Relaxed structures from a DFT study of these cases:
- a 2-atom Rh cluster on α-cristobalite SiO2(101) with 2.4 OSiMe3 and 2.4 OH per nm²
- a single Rh adatom on α-cristobalite SiO2(101) with 2.4 OSiMe3 and 2.4 OH per nm²
- a 3-atom Rh cluster on α-cristobalite SiO2(101) with 2.4 OSiMe3 and 2.4 OH per nm²
- a 4-atom Rh cluster on α-cristobalite SiO2(101) with 2.4 OSiMe3 and 2.4 OH per nm²
- a 5-atom Rh cluster on α-cristobalite SiO2(101) with 2.4 OSiMe3 and 2.4 OH per nm²
- a 6-atom Rh cluster on α-cristobalite SiO2(101) with 2.4 OSiMe3 and 2.4 OH per nm²

They can include metastable forms and reference structures, such as a clean host or a free molecule. Learned potentials proposed many of the starting structures, and made any amorphous part.

A slab (C12H48O64Rh5Si36, net moment 1 μB), relaxed in rev-vdW-DF2 with the first 40 atoms held:
165
Lattice="12.8567 0 0 -2.0524 12.6918 0 0 0 30.6" pbc="T T F"
H 7.08 2.814 2
H 3.353 5.987 2
H -0.375 9.16 2
H 8.755 12.333 2
H 1.73 0.184 2.474
H 10.859 3.357 2.474
H 7.132 6.53 2.474
H 3.405 9.703 2.474
O 5.86 1.102 3.332
O 2.133 4.275 3.332
O 11.262 7.448 3.332
O 7.535 10.621 3.332
Si 6.589 2.542 3.355
Si 2.862 5.715 3.355
Si -0.866 8.888 3.355
Si 8.264 12.061 3.355
Si 2.254 0.294 3.843
O 9.266 0.518 3.774
Si 11.383 3.467 3.843
O 5.539 3.691 3.774
Si 7.656 6.64 3.843
O 1.812 6.864 3.774
Si 3.929 9.813 3.843
O 10.942 10.037 3.774
O 0 2.816 3.898
O 9.129 5.989 3.898
O 5.402 9.162 3.898
O 1.675 12.335 3.898
Si 5.232 0.017 4.345
O 2.383 1.84 4.29
Si 1.505 3.19 4.345
O 11.512 5.013 4.29
Si 10.634 6.363 4.345
O 7.785 8.186 4.29
Si 6.907 9.536 4.345
O 4.058 11.358 4.29
O 7.806 2.577 4.414
O 4.078 5.75 4.414
O 0.351 8.923 4.414
O 9.48 12.096 4.414
Si 9.105 1.718 4.856
O 10.418 2.672 4.894
Si 5.379 4.888 4.87
O 6.689 5.848 4.891
Si 1.648 8.065 4.853
O 2.964 9.016 4.893
Si 10.778 11.226 4.877
O -0.77 12.191 4.894
O 5.248 0.643 5.849
O 1.517 3.858 5.834
O 10.707 7.001 5.835
O 6.953 10.169 5.856
O 8.872 1.116 6.343
O 1.391 7.46 6.333
O 5.193 4.296 6.374
O 10.586 10.598 6.373
O 0.36 1.999 7.259
Si 1.033 3.481 7.335
O 9.46 5.197 7.284
Si 10.185 6.654 7.328
O 5.77 8.34 7.296
O 2.019 11.508 7.334
Si 4.752 0.292 7.36
Si 6.458 9.811 7.364
O 3.585 6.889 7.701
O 11.045 0.557 7.772
Si 9.562 1.219 7.808
O 3.67 1.401 7.847
Si 2.105 7.553 7.786
O 9.113 7.79 7.762
O 7.322 3.762 7.91
Si 5.823 4.391 7.875
O -0.086 4.523 7.895
O -0.135 10.047 7.919
Si -1.619 10.699 7.868
O 5.361 10.893 7.885
Si 12.545 0.921 8.269
O 9.733 2.761 8.304
Si 5.04 7.293 8.306
O 2.277 9.084 8.306
O -1.484 12.263 8.297
O 6.022 0.369 8.371
O 2.284 3.568 8.356
Si 8.847 4.127 8.351
O 5.937 5.937 8.393
O 11.419 6.701 8.384
O 7.684 9.863 8.44
Si 1.379 10.451 8.401
O 8.633 0.402 8.847
O 1.19 6.714 8.825
Si 3.518 2.646 8.885
O 4.874 3.553 8.887
Si -0.166 5.816 8.886
Si 8.937 8.936 8.907
O 10.298 9.873 8.937
Si 5.233 12.176 8.882
O 12.556 1.555 9.802
O 4.934 7.903 9.822
H 12.086 2.398 9.947
O 8.984 4.667 9.885
H 4.433 8.731 9.928
O 1.474 11.052 9.899
H 8.489 5.467 10.132
O 8.7 8.19 10.32
O 3.199 2.128 10.375
O -0.347 5.373 10.434
O 5.032 11.708 10.42
H -0.384 8.409 10.5
H 0.66 11.108 10.496
H 7.17 2.175 10.774
H 6.477 6.134 10.829
H 10.806 7.839 10.842
H 5.499 1.604 10.954
H 6.454 9.917 11.077
C -1.057 8 11.272
Rh 10.986 10.478 11.327
H 9.581 0.275 11.368
C 6.479 1.636 11.443
Rh 12.691 0.201 11.619
H 0.782 3.631 11.584
H 3.711 4.953 11.645
H 2.041 7.004 11.583
C 7.008 6.349 11.763
Si -0.341 6.351 11.814
Si 7.902 7.998 11.792
Si 5.11 12.636 11.824
Si 3.019 2.594 11.967
H 5.128 3.947 11.979
H 7.676 5.509 12.01
C 6.743 9.43 12.015
H -1.101 8.705 12.148
Rh 8.678 11.409 12.065
H 3.95 0.324 12.301
C 8.945 0.275 12.297
C 4.079 4.112 12.254
H 6.397 2.223 12.371
C 1.248 3.014 12.364
C 1.397 6.683 12.417
Rh -0.012 11.965 12.42
H 0.654 2.085 12.508
H 5.816 9.12 12.523
H 6.241 6.373 12.554
H 9.079 1.288 12.706
H 10.497 5.187 12.664
H 7.202 10.176 12.724
H 3.25 11.263 12.761
H 1.866 5.821 12.905
C 3.533 1.097 12.986
C 11.502 5.396 13.06
H 1.363 7.51 13.146
C 4.2 11.67 13.14
H 7.298 12.276 13.111
H 9.746 7.125 13.249
H 1.209 3.564 13.318
H 4.044 4.428 13.31
H 11.981 4.428 13.264
C 9.035 7.954 13.267
H 9.581 8.905 13.387
H 4.814 10.829 13.488
Rh 10.723 11.427 13.549
H 2.667 0.693 13.602
H 4.324 1.278 13.731
H 11.403 5.931 14.015
H 3.979 12.301 14.015
H 8.388 7.818 14.152

A slab (C12H48O64Rh6Si36, net moment 8 μB), relaxed in r2SCAN+rVV10 with the first 40 atoms held:
166
Lattice="12.8567 0 0 -2.0524 12.6918 0 0 0 30.6" pbc="T T F"
H 7.08 2.814 2
H 3.353 5.987 2
H -0.375 9.16 2
H 8.755 12.333 2
H 1.73 0.184 2.474
H 10.859 3.357 2.474
H 7.132 6.53 2.474
H 3.405 9.703 2.474
O 5.86 1.102 3.332
O 2.133 4.275 3.332
O 11.262 7.448 3.332
O 7.535 10.621 3.332
Si 6.589 2.542 3.355
Si 2.862 5.715 3.355
Si -0.866 8.888 3.355
Si 8.264 12.061 3.355
Si 2.254 0.294 3.843
O 9.266 0.518 3.774
Si 11.383 3.467 3.843
O 5.539 3.691 3.774
Si 7.656 6.64 3.843
O 1.812 6.864 3.774
Si 3.929 9.813 3.843
O 10.942 10.037 3.774
O 0 2.816 3.898
O 9.129 5.989 3.898
O 5.402 9.162 3.898
O 1.675 12.335 3.898
Si 5.232 0.017 4.345
O 2.383 1.84 4.29
Si 1.505 3.19 4.345
O 11.512 5.013 4.29
Si 10.634 6.363 4.345
O 7.785 8.186 4.29
Si 6.907 9.536 4.345
O 4.058 11.358 4.29
O 7.806 2.577 4.414
O 4.078 5.75 4.414
O 0.351 8.923 4.414
O 9.48 12.096 4.414
Si 9.105 1.727 4.825
Si 5.376 4.892 4.85
Si 1.649 8.064 4.844
O 10.412 2.671 4.864
O 6.681 5.843 4.864
O 2.953 9.017 4.866
Si 10.774 11.237 4.852
O -0.771 12.183 4.865
O 5.325 0.635 5.835
O 1.576 3.801 5.838
O 10.673 7.001 5.829
O 6.887 10.12 5.869
O 8.87 1.128 6.292
O 5.172 4.3 6.338
O 1.438 7.465 6.327
O 10.535 10.672 6.346
O 0.374 1.924 7.206
O 9.419 5.145 7.154
O 2.002 11.475 7.152
Si 4.778 0.231 7.293
Si 1.051 3.39 7.305
Si 10.137 6.589 7.295
O 5.717 8.296 7.336
Si 6.414 9.754 7.38
O 11.016 0.588 7.729
Si 9.541 1.234 7.746
O 3.674 1.319 7.742
Si 5.783 4.37 7.834
O -0.054 4.467 7.775
Si 2.038 7.538 7.823
O 9.067 7.674 7.815
O -0.206 10.139 7.798
Si -1.71 10.728 7.842
O 7.279 3.763 7.862
O 3.524 6.928 7.878
O 5.361 10.841 7.962
O 9.679 2.766 8.248
Si 1.309 10.47 8.205
Si 12.493 0.949 8.274
Si 8.805 4.125 8.254
O 11.362 6.57 8.342
O 2.121 9.085 8.315
O 5.947 0.224 8.403
O 2.255 3.414 8.382
O 5.863 5.891 8.372
Si 5.017 7.28 8.392
O 7.67 9.785 8.398
O -1.608 12.247 8.401
O 8.583 0.413 8.726
Si 3.54 2.526 8.809
O 4.85 3.473 8.803
Si -0.212 5.707 8.801
O 1.086 6.673 8.79
O 10.253 9.823 8.83
Si 8.928 8.892 8.874
Si 5.238 12.153 8.903
O 12.472 1.642 9.739
O 8.964 4.753 9.739
O 1.431 11.122 9.703
H 12.168 2.553 9.817
O 5.096 7.903 9.869
H 1.112 12.002 9.933
H 8.329 5.415 10.028
O 3.336 1.853 10.257
O -0.406 5.099 10.278
O 8.725 8.309 10.355
H 4.351 8.192 10.453
O 5.194 11.896 10.496
H 8.307 2.447 10.69
H 6.613 6.093 10.838
H 8.059 11.664 10.834
H 10.399 0.701 10.94
H 6.609 2.009 10.864
H -0.012 8.113 10.977
H 11.088 7.837 11.07
Rh 2.468 9.816 11.203
C 7.594 1.933 11.335
H 6.102 9.553 11.31
C 7.857 12.554 11.436
H 3.861 4.638 11.458
Si 8.067 0.145 11.625
H 0.839 3.061 11.645
H 1.994 6.08 11.611
C -0.814 7.632 11.558
Si -0.403 5.83 11.777
C 7.153 6.3 11.765
Si 7.968 7.977 11.791
Si 3.182 2.273 11.856
H 5.218 3.639 11.965
H 7.844 5.483 11.989
H 0.93 1.361 12.075
C 4.157 3.833 12.136
C 6.707 9.285 12.187
C 1.374 2.342 12.263
H 7.554 2.484 12.279
H 10.254 4.874 12.328
H 4.884 0.593 12.381
C 1.328 5.76 12.449
H 8.345 12.419 12.405
Rh 2.906 7.706 12.521
H 6.39 6.294 12.551
H -0.888 8.121 12.565
H 7.206 10.161 12.598
H 3.188 0.025 12.773
C 3.924 0.873 12.839
H 1.671 4.788 12.789
C 11.24 4.864 12.799
Rh 4.406 9.769 12.832
H 11.56 3.821 12.87
H 6.091 8.78 12.988
Rh 0.788 9.215 12.98
H 4.045 4.211 13.156
H 9.884 7.208 13.2
C 9.186 8.043 13.194
H 9.761 8.972 13.191
H 1.21 2.592 13.315
H 1.404 6.479 13.298
Rh 2.353 11.224 13.32
C 5.534 12.438 13.383
H 6.556 0.009 13.631
H 5.688 11.398 13.709
H 11.15 5.255 13.815
H 4.074 1.172 13.881
H 8.237 0.358 14.022
H 8.621 8.007 14.131
Rh 2.726 9.114 14.591

A slab (C12H48O64Rh6Si36, net moment 8 μB), relaxed in r2SCAN+rVV10 with the first 40 atoms held:
166
Lattice="12.8567 0 0 -2.0524 12.6918 0 0 0 30.6" pbc="T T F"
H 7.08 2.814 2
H 3.353 5.987 2
H -0.375 9.16 2
H 8.755 12.333 2
H 1.73 0.184 2.474
H 10.859 3.357 2.474
H 7.132 6.53 2.474
H 3.405 9.703 2.474
O 5.86 1.102 3.332
O 2.133 4.275 3.332
O 11.262 7.448 3.332
O 7.535 10.621 3.332
Si 6.589 2.542 3.355
Si 2.862 5.715 3.355
Si -0.866 8.888 3.355
Si 8.264 12.061 3.355
Si 2.254 0.294 3.843
O 9.266 0.518 3.774
Si 11.383 3.467 3.843
O 5.539 3.691 3.774
Si 7.656 6.64 3.843
O 1.812 6.864 3.774
Si 3.929 9.813 3.843
O 10.942 10.037 3.774
O 0 2.816 3.898
O 9.129 5.989 3.898
O 5.402 9.162 3.898
O 1.675 12.335 3.898
Si 5.232 0.017 4.345
O 2.383 1.84 4.29
Si 1.505 3.19 4.345
O 11.512 5.013 4.29
Si 10.634 6.363 4.345
O 7.785 8.186 4.29
Si 6.907 9.536 4.345
O 4.058 11.358 4.29
O 7.806 2.577 4.414
O 4.078 5.75 4.414
O 0.351 8.923 4.414
O 9.48 12.096 4.414
Si 9.106 1.728 4.826
Si 5.375 4.891 4.849
Si 1.648 8.065 4.843
Si 10.774 11.237 4.85
O 10.413 2.673 4.862
O 6.68 5.844 4.863
O 2.953 9.016 4.866
O -0.771 12.182 4.864
O 5.318 0.618 5.844
O 1.578 3.811 5.835
O 10.683 6.999 5.827
O 6.874 10.111 5.874
O 8.887 1.141 6.298
O 5.171 4.293 6.334
O 1.432 7.468 6.325
O 10.534 10.663 6.339
O 0.458 1.877 7.18
O 9.472 5.11 7.153
O 2.085 11.424 7.207
Si 4.824 0.198 7.319
Si 1.094 3.358 7.303
Si 10.176 6.56 7.294
O 5.771 8.265 7.374
Si 6.447 9.731 7.396
O 11.069 0.614 7.697
Si 9.582 1.224 7.744
O -0.17 10.122 7.725
O 3.704 1.251 7.806
O 7.309 3.749 7.805
Si 5.807 4.341 7.82
O -0.038 4.385 7.818
O 3.554 6.919 7.811
Si 2.057 7.504 7.812
O 9.101 7.629 7.834
Si -1.675 10.702 7.818
O 5.388 10.783 8.029
Si 1.325 10.429 8.221
Si 12.552 0.93 8.255
O 9.679 2.744 8.292
Si 8.82 4.111 8.251
O 11.42 6.537 8.317
O 6.022 0.215 8.398
O 2.316 3.395 8.358
O 5.879 5.855 8.377
Si 5.03 7.239 8.389
O 2.108 9.031 8.364
O 7.735 9.776 8.371
O -1.58 12.213 8.393
O 8.661 0.341 8.703
Si 3.579 2.499 8.829
O 4.903 3.422 8.791
Si -0.177 5.657 8.807
O 1.145 6.588 8.768
O 10.315 9.78 8.813
Si 8.976 8.87 8.865
Si 5.292 12.129 8.925
O 12.555 1.629 9.715
O 8.921 4.765 9.731
O 1.332 11.081 9.727
H 12.236 2.534 9.8
H 8.357 5.518 9.933
O 5.045 7.8 9.893
H 1.135 12.01 9.897
H 7.646 2.309 10.188
O 3.355 1.883 10.296
O -0.389 5.104 10.302
O 8.757 8.298 10.345
H 4.307 8.167 10.428
O 5.257 11.935 10.531
H -0.102 8.126 10.704
H 8.17 12.043 10.755
H 10.341 1.091 10.94
H 11.017 7.84 10.94
H 6.599 6.212 11.09
H 6.129 9.487 11.093
C 7.432 2.011 11.214
H 6.347 2.049 11.338
H 3.748 4.752 11.327
C 9.933 0.187 11.396
C -0.854 7.708 11.383
Rh 2.076 9.818 11.398
Si 8.075 0.306 11.6
H 0.835 3.164 11.64
H 1.967 6.264 11.625
Si -0.423 5.94 11.749
Si 8.025 8.116 11.821
Si 3.182 2.392 11.87
H 7.875 2.763 11.873
H 5.164 3.857 11.863
C 7.253 6.427 11.939
C 4.098 4.005 12.045
C 6.728 9.43 12.013
H 0.931 1.468 12.098
H 7.989 5.628 12.051
H 7.185 10.396 12.223
C 1.371 2.453 12.269
H 10.243 4.991 12.315
H -0.802 8.317 12.298
H 10.429 0.058 12.362
Rh 4.363 9.883 12.429
H 4.94 0.818 12.488
C 1.299 5.922 12.452
Rh 2.87 7.776 12.71
H 1.653 4.954 12.795
C 11.215 5.028 12.813
H 6.613 6.404 12.827
H 3.273 0.195 12.933
C 3.97 1.08 12.936
H 6.117 9.091 12.898
H 11.548 3.998 12.966
H 3.986 4.437 13.043
H 9.816 9.298 13.058
C 9.261 8.366 13.187
H 1.208 2.721 13.316
H 1.321 6.638 13.317
H 9.979 7.551 13.266
Rh 2.547 11.44 13.354
C 5.641 12.639 13.387
Rh 1.04 9.384 13.601
H 6.633 0.02 13.654
H 5.984 11.665 13.742
H 11.089 5.488 13.794
H 8.23 0.711 13.965
H 4.117 1.44 13.957
H 8.721 8.428 14.136
Rh 3.309 9.37 14.623

A slab (C12H48O64Rh6Si36, net moment 2 μB), relaxed in r2SCAN+rVV10 with the first 40 atoms held:
166
Lattice="12.8567 0 0 -2.0524 12.6918 0 0 0 30.6" pbc="T T F"
H 7.08 2.814 2
H 3.353 5.987 2
H -0.375 9.16 2
H 8.755 12.333 2
H 1.73 0.184 2.474
H 10.859 3.357 2.474
H 7.132 6.53 2.474
H 3.405 9.703 2.474
O 5.86 1.102 3.332
O 2.133 4.275 3.332
O 11.262 7.448 3.332
O 7.535 10.621 3.332
Si 6.589 2.542 3.355
Si 2.862 5.715 3.355
Si -0.866 8.888 3.355
Si 8.264 12.061 3.355
Si 2.254 0.294 3.843
O 9.266 0.518 3.774
Si 11.383 3.467 3.843
O 5.539 3.691 3.774
Si 7.656 6.64 3.843
O 1.812 6.864 3.774
Si 3.929 9.813 3.843
O 10.942 10.037 3.774
O 0 2.816 3.898
O 9.129 5.989 3.898
O 5.402 9.162 3.898
O 1.675 12.335 3.898
Si 5.232 0.017 4.345
O 2.383 1.84 4.29
Si 1.505 3.19 4.345
O 11.512 5.013 4.29
Si 10.634 6.363 4.345
O 7.785 8.186 4.29
Si 6.907 9.536 4.345
O 4.058 11.358 4.29
O 7.806 2.577 4.414
O 4.078 5.75 4.414
O 0.351 8.923 4.414
O 9.48 12.096 4.414
Si 9.101 1.721 4.835
Si 5.378 4.891 4.846
Si 1.65 8.07 4.838
O 10.41 2.668 4.866
O 6.68 5.847 4.864
O 2.958 9.015 4.861
Si 10.777 11.227 4.861
O -0.778 12.191 4.866
O 5.295 0.705 5.805
O 10.667 6.984 5.84
O 6.911 10.159 5.838
O 1.512 3.804 5.852
O 8.87 1.11 6.306
O 5.2 4.284 6.33
O 1.439 7.508 6.33
O 10.616 10.59 6.345
O 2.189 11.369 7.029
Si 4.905 0.145 7.258
O 0.477 1.913 7.313
O 9.696 5.035 7.271
O 6.011 8.155 7.276
Si 6.568 9.669 7.337
Si 1.171 3.37 7.375
Si 10.331 6.522 7.354
O 11.105 0.546 7.601
O 3.696 6.984 7.584
Si 9.601 1.114 7.739
O 7.431 3.78 7.698
Si 5.902 4.283 7.785
Si 2.196 7.548 7.754
O -0.05 10.101 7.777
Si -1.567 10.659 7.822
O 3.787 1.08 7.966
O 9.242 7.524 8.007
O 5.444 10.615 8.01
O 0.139 4.37 8.102
O 6.185 0.149 8.225
Si 12.552 0.854 8.24
O 7.893 9.773 8.239
Si 1.476 10.45 8.165
O 9.706 2.615 8.337
O 2.519 3.354 8.26
Si 8.922 4.03 8.276
O 11.659 6.565 8.255
Si 5.147 7.199 8.261
O 2.273 9.063 8.348
O -1.496 12.198 8.287
O 5.894 5.776 8.415
O 8.767 0.164 8.729
O 5.089 3.269 8.737
O 1.391 6.611 8.768
O 10.406 9.748 8.846
Si 3.707 2.443 8.857
Si 0.027 5.756 8.94
Si 9.033 8.854 8.908
Si 5.353 11.993 8.86
H 1.548 12.326 9.347
O 1.645 11.373 9.518
O 12.406 1.41 9.78
O 8.952 4.579 9.795
O 5.044 7.808 9.757
H 11.834 2.172 9.931
H 4.659 8.681 9.879
H 8.452 5.366 10.028
H -0.709 8.241 10.001
O 3.441 1.984 10.371
O 8.627 8.458 10.399
O 5.104 11.677 10.408
O -0.158 5.506 10.513
H 7.595 2.002 10.593
H 3.229 5.016 10.847
H 5.889 1.746 10.972
C -1.046 8.15 11.039
H 6.842 6.024 11.088
H 10.765 7.81 11.055
Rh 11.046 10.214 11.108
H 9.986 11.566 11.209
H 0.664 2.964 11.346
H 4.822 4.429 11.339
H 2.274 7.123 11.288
Rh 0.401 11.435 11.311
C 6.902 1.647 11.362
H 6.214 9.849 11.35
Rh 0.304 0.097 11.54
H 9.746 0.289 11.562
C 3.767 4.468 11.626
Si -0.155 6.694 11.74
Si 3.118 2.735 11.833
Si 5.282 12.581 11.806
C 7.482 6.31 11.93
Si 7.928 8.119 11.879
H 8.343 5.642 11.992
C 6.372 9.109 12.133
H 7.01 2.321 12.216
C 1.29 2.659 12.182
C 1.614 7.163 12.157
H 5.498 8.457 12.16
C 7.059 12.574 12.355
H 3.698 5.048 12.547
Rh 0.29 9.142 12.52
H 3.126 11.716 12.492
H 1.02 1.639 12.571
H 1.848 8.215 12.6
H 7.457 11.592 12.609
H 6.886 6.139 12.832
H 10.834 5.582 12.911
H 2.009 6.508 12.936
H 1.053 3.316 13.025
C 4.111 11.8 13.041
H 6.43 9.637 13.086
H 9.234 0.527 13.23
H 3.618 0.8 13.241
C 3.939 1.858 13.243
H 5.026 1.903 13.236
C 11.863 5.846 13.169
C 9.114 8.523 13.244
H 9.454 9.566 13.181
H 10.012 7.906 13.256
H 4.451 10.804 13.325
Rh -0.955 11.222 13.297
H -0.476 4.919 13.426
Rh 1.512 11.156 13.46
H 4.002 12.418 13.936
H -1.013 6.481 14.056
H 3.584 2.299 14.179
H 8.597 8.391 14.2

A slab (C12H48O64Rh6Si36, net moment 6 μB), relaxed in r2SCAN+rVV10 with the first 40 atoms held:
166
Lattice="12.8567 0 0 -2.0524 12.6918 0 0 0 30.6" pbc="T T F"
H 7.08 2.814 2
H 3.353 5.987 2
H -0.375 9.16 2
H 8.755 12.333 2
H 1.73 0.184 2.474
H 10.859 3.357 2.474
H 7.132 6.53 2.474
H 3.405 9.703 2.474
O 5.86 1.102 3.332
O 2.133 4.275 3.332
O 11.262 7.448 3.332
O 7.535 10.621 3.332
Si 6.589 2.542 3.355
Si 2.862 5.715 3.355
Si -0.866 8.888 3.355
Si 8.264 12.061 3.355
Si 2.254 0.294 3.843
O 9.266 0.518 3.774
Si 11.383 3.467 3.843
O 5.539 3.691 3.774
Si 7.656 6.64 3.843
O 1.812 6.864 3.774
Si 3.929 9.813 3.843
O 10.942 10.037 3.774
O 0 2.816 3.898
O 9.129 5.989 3.898
O 5.402 9.162 3.898
O 1.675 12.335 3.898
Si 5.232 0.017 4.345
O 2.383 1.84 4.29
Si 1.505 3.19 4.345
O 11.512 5.013 4.29
Si 10.634 6.363 4.345
O 7.785 8.186 4.29
Si 6.907 9.536 4.345
O 4.058 11.358 4.29
O 7.806 2.577 4.414
O 4.078 5.75 4.414
O 0.351 8.923 4.414
O 9.48 12.096 4.414
Si 9.104 1.726 4.831
Si 5.375 4.893 4.846
Si 1.644 8.065 4.841
O 10.412 2.671 4.865
O 6.682 5.845 4.867
O 2.958 9.005 4.868
Si 10.78 11.234 4.86
O -0.773 12.189 4.865
O 5.292 0.649 5.827
O 1.609 3.798 5.835
O 10.682 6.986 5.846
O 6.884 10.143 5.856
O 8.874 1.145 6.31
O 5.168 4.317 6.339
O 1.368 7.467 6.314
O 10.604 10.647 6.36
O 2.168 11.369 7.138
O 0.508 1.843 7.202
O 9.546 5.072 7.182
Si 4.829 0.173 7.301
Si 1.143 3.325 7.301
Si 10.233 6.531 7.33
O 5.824 8.238 7.302
Si 6.471 9.722 7.364
O 3.561 6.885 7.624
O 11.088 0.622 7.652
Si 9.588 1.192 7.75
O 3.723 1.224 7.833
O 7.325 3.786 7.775
Si 5.814 4.344 7.817
O -0.001 4.355 7.792
Si 2.066 7.489 7.765
O -0.099 10.133 7.83
O 9.153 7.561 7.948
Si -1.612 10.687 7.852
O 5.395 10.727 8.034
O 6.096 0.243 8.299
Si 12.557 0.914 8.259
O 9.654 2.702 8.343
Si 8.835 4.088 8.253
Si 5.004 7.224 8.26
O 2.19 8.999 8.338
O 7.779 9.762 8.306
Si 1.434 10.443 8.261
O 2.355 3.382 8.362
O 5.856 5.858 8.419
O 11.484 6.492 8.356
O -1.601 12.194 8.44
O 8.72 0.262 8.72
Si 3.616 2.478 8.842
O 4.944 3.404 8.786
Si -0.097 5.606 8.804
O 1.214 6.55 8.766
O 10.356 9.748 8.831
Si 8.995 8.876 8.884
Si 5.298 12.109 8.882
O 1.62 11.311 9.602
O 12.495 1.62 9.719
O 8.898 4.752 9.738
O 4.807 7.885 9.742
H 12.22 2.542 9.77
H 4.072 8.525 9.795
H 8.325 5.508 9.9
O 3.421 1.976 10.349
O -0.262 4.963 10.28
H 0.956 11.263 10.333
H 7.695 2.347 10.43
O 8.67 8.431 10.394
O 5.155 11.894 10.473
H -0.833 7.712 10.715
H 6.099 1.938 11.045
H 6.564 6.213 10.998
H 5.846 9.528 11.009
H 10.057 1.071 11.089
H 10.42 7.173 11.077
H 8.035 12.017 11.237
C 7.163 1.935 11.291
H 3.32 4.915 11.297
C 11.414 7.18 11.519
Si 7.79 0.218 11.669
C 9.666 0.235 11.673
H 0.772 2.935 11.705
H 4.897 4.258 11.728
Rh 0.165 8.973 11.725
Rh -0.998 10.989 11.719
H 10.059 4.154 11.778
Si -0.733 5.485 11.78
Si 7.832 8.206 11.805
Si 3.198 2.503 11.892
C 7.175 6.463 11.869
C 6.426 9.41 11.926
C 3.836 4.249 11.996
H 7.962 5.714 11.987
H 1.107 1.256 12.098
H 7.329 2.62 12.128
Rh 4.054 8.473 12.187
Rh 2.31 10.145 12.224
H 6.789 10.401 12.194
C 1.403 2.291 12.317
H 1.581 6.134 12.324
H 4.515 0.468 12.46
C 10.904 4.265 12.462
H 11.356 7.757 12.457
H 11.364 3.283 12.599
H 10.055 0.328 12.691
H 6.518 6.374 12.741
H 5.781 9.128 12.812
Rh 0.906 11.932 12.769
C 0.746 5.649 12.921
C 4.193 1.381 13.027
H 3.741 4.683 12.995
Rh 1.843 7.875 13.054
H 9.639 9.346 13.091
H 4.14 11.8 13.245
H 1.152 4.711 13.294
C 8.928 8.533 13.277
C 5.116 12.294 13.319
H 5.142 1.812 13.352
H 1.197 2.481 13.373
H 10.524 4.592 13.433
H 9.498 7.658 13.589
H 0.438 6.241 13.799
H 5.798 11.573 13.771
H 7.069 0.436 14.02
H 3.653 1.119 13.952
H 8.3 8.832 14.121
